Relaxed point defects in RuMg8Tl3F27N6H24 (P1)

Each is one defect in a periodic cell, named by the atoms that it adds and removes. Nearby atoms may have rearranged, and its site needn't be the most stable one. Unless it was free, the lattice is the bulk crystal's, which may come from another functional.

Tl in place of one N atom (F27H24Mg8N5RuTl4, charge +2), loosely relaxed in r2SCAN:
69
Lattice="3.6363 2.3782 7.9669 9.0947 0.0415 -0.0144 3.6762 8.3855 -0.0367" pbc="T T T"
F 1.897 4.041 0.015
Ru 3.654 8.288 0
H 9.55 8.436 0.104
H 9.242 3.653 0.298
F 8.541 8.386 0.282
H 3.16 2.113 0.437
F 5.629 7.574 0.382
N 8.299 3.29 0.472
F 5.54 2.612 0.791
H 8.4 2.373 0.915
Mg 7.372 6.6 0.898
F 11.919 6.649 0.956
H 2.408 0.775 1.085
H 7.768 3.921 1.082
N 2.8 1.699 1.301
F 9.207 5.898 1.354
H 2.07 2.309 1.688
F 6.489 5.057 1.734
Mg 11.011 5.063 1.824
F 9.212 0.965 1.853
H 3.562 1.62 1.98
F 3.728 4.272 2.201
H 4.111 6.698 2.228
Tl 10.347 8.507 2.439
Mg 5.531 3.509 2.575
F 10.132 3.471 2.624
F 7.328 7.638 2.571
H 5.586 7.289 2.766
H 8.602 5.727 3.014
N 4.691 6.883 3.053
F 7.337 2.76 3.175
F 4.604 1.798 3.44
H 4.885 6.003 3.547
Mg 9.147 2.053 3.601
F 11.046 6.123 3.559
H 13.274 7.574 3.648
H 7.861 4.395 3.689
N 8.296 5.303 3.897
F 5.671 9.575 4.197
Mg 7.578 8.463 4.272
F 5.513 4.537 4.364
H 7.613 5.896 4.382
F 12.106 8.69 4.354
H 9.116 5.154 4.482
H 5.509 2.093 4.791
Tl 11.982 3.989 4.776
F 9.312 7.933 4.876
H 6.187 9.828 5.122
F 9.328 3.208 5.229
F 6.557 7.039 5.23
Mg 11.102 7.179 5.308
H 6.832 2.808 5.505
N 5.993 2.261 5.682
F 12.883 6.353 5.732
F 7.127 9.721 5.946
H 8.371 1.93 6.09
H 9.907 9.76 6.087
Mg 5.565 5.484 6.152
F 10.207 5.635 6.179
H 5.386 2.813 6.306
H 11.713 9.717 6.32
F 7.313 4.674 6.611
Tl 13.811 8.568 6.765
Mg 9.16 4.226 6.942
F 4.539 3.98 7.102
F 11.016 8.098 7.103
H 11.434 5.589 7.55
F 10.66 2.989 7.625
Tl 8.291 7.358 7.587

Tl in place of one N atom (F27H24Mg8N5RuTl4, charge -2), loosely relaxed in r2SCAN:
69
Lattice="3.6363 2.3782 7.9669 9.0947 0.0415 -0.0144 3.6762 8.3855 -0.0367" pbc="T T T"
Ru 3.697 8.387 -0.01
Tl 8.126 3.886 0.197
F 5.624 7.693 0.408
H 3.408 2.177 0.639
H 9.668 2.669 0.724
F 5.467 2.782 0.809
Mg 7.34 6.885 0.831
H 7.811 1.748 0.941
F 11.879 6.789 0.947
H 10.45 2.469 0.969
H 2.627 0.938 1.379
N 2.739 1.943 1.359
F 9.191 6.22 1.374
H 7.415 2.125 1.456
Mg 10.951 5.168 1.79
F 6.297 5.4 1.798
F 9.254 0.784 2.001
H 3.091 2.264 2.25
F 3.691 4.481 2.164
Tl 9.98 8.574 2.172
H 4.026 6.805 2.283
Mg 5.462 3.736 2.617
F 7.254 7.863 2.615
F 9.973 3.807 2.81
H 5.473 7.44 2.812
H 8.574 5.842 3.012
N 4.588 7.023 3.109
F 7.294 3.004 3.191
F 4.66 2.094 3.532
Mg 9.171 2.122 3.493
F 10.989 6.316 3.483
H 4.782 6.167 3.638
H 7.836 4.544 3.732
H 13.158 7.738 3.656
N 8.139 5.513 3.876
F 10.924 1.301 4.064
H 7.34 6.102 4.115
Mg 7.321 8.884 4.332
F 5.48 4.756 4.389
F 11.909 8.901 4.378
H 8.816 5.575 4.655
F 9.115 8.156 4.736
H 5.956 2.119 4.808
Tl 11.854 3.933 4.984
F 6.431 7.245 5.219
Mg 10.895 7.352 5.157
F 9.099 3.101 5.305
H 7.338 2.766 5.499
N 6.437 2.319 5.687
F 12.806 6.581 5.67
H 14.079 9.434 5.705
F 9.723 5.918 5.924
F 7.322 9.797 6.077
H 5.835 2.944 6.249
Mg 5.573 5.661 6.209
H 10.293 9.832 6.16
H 13.252 8.108 6.276
N 13.65 9.017 6.538
F 7.362 4.889 6.609
F 4.729 3.926 6.85
H 11.36 4.755 6.912
F 10.868 8.455 6.869
H 12.942 9.66 6.912
Mg 9.217 4.105 7.048
H 14.364 8.883 7.252
Tl 8.203 7.514 7.479
F 10.718 2.783 7.563
F 8.207 2.423 7.904
F 5.589 6.803 7.856

Tl in place of one N atom (F27H24Mg8N5RuTl4, charge +1, atomic moments summing to 1 μB), loosely relaxed in r2SCAN:
69
Lattice="3.6363 2.3782 7.9669 9.0947 0.0415 -0.0144 3.6762 8.3855 -0.0367" pbc="T T T"
F 1.903 4.048 0.023
H 5.753 0.112 0.123
H 9.236 3.684 0.276
F 5.757 7.537 0.419
F 8.431 8.382 0.364
H 3.054 2.155 0.469
N 8.33 3.254 0.485
F 5.522 2.639 0.797
Mg 7.411 6.577 0.886
H 8.52 2.356 0.963
H 2.402 0.745 1.077
H 7.768 3.867 1.085
F 11.903 6.576 1.053
N 2.737 1.689 1.322
F 9.226 5.882 1.349
H 1.978 2.235 1.739
F 6.498 5.04 1.729
Mg 11.012 5.037 1.873
F 9.168 1.139 2.01
H 3.52 1.637 1.982
F 3.715 4.241 2.237
H 4.068 6.744 2.253
Tl 10.474 8.521 2.364
Mg 5.513 3.514 2.575
F 7.34 7.568 2.569
F 10.096 3.54 2.69
H 5.577 7.294 2.734
H 8.591 5.735 3.003
N 4.68 6.925 3.058
F 7.295 2.815 3.224
F 4.657 1.77 3.364
H 4.856 6.048 3.563
F 11.064 6.108 3.599
Mg 9.106 2.111 3.663
H 7.87 4.4 3.688
H 13.306 7.646 3.654
N 8.297 5.314 3.89
F 10.921 1.252 4.024
Mg 7.704 8.394 4.195
F 5.483 4.548 4.362
H 7.608 5.896 4.382
F 12.07 8.707 4.418
H 9.128 5.178 4.463
H 5.56 2.072 4.786
H 6.194 9.756 4.844
Tl 11.973 3.96 4.869
F 9.376 7.894 4.889
F 6.582 7.016 5.19
F 9.232 3.262 5.257
Mg 11.149 7.167 5.321
H 6.846 2.806 5.547
F 7.121 9.638 5.557
N 6.024 2.221 5.689
F 12.917 6.374 5.743
H 9.966 9.712 6.062
H 8.436 1.911 6.17
Mg 5.562 5.484 6.156
F 10.231 5.637 6.189
H 5.385 2.728 6.328
H 11.787 9.694 6.405
F 7.286 4.697 6.621
Tl 13.99 8.658 6.777
F 4.58 3.985 7.049
Mg 9.115 4.303 6.957
F 11.052 8.071 7.1
F 10.464 2.993 7.585
H 11.454 5.499 7.578
Tl 8.282 7.521 7.587
Ru 7.284 10.602 7.922
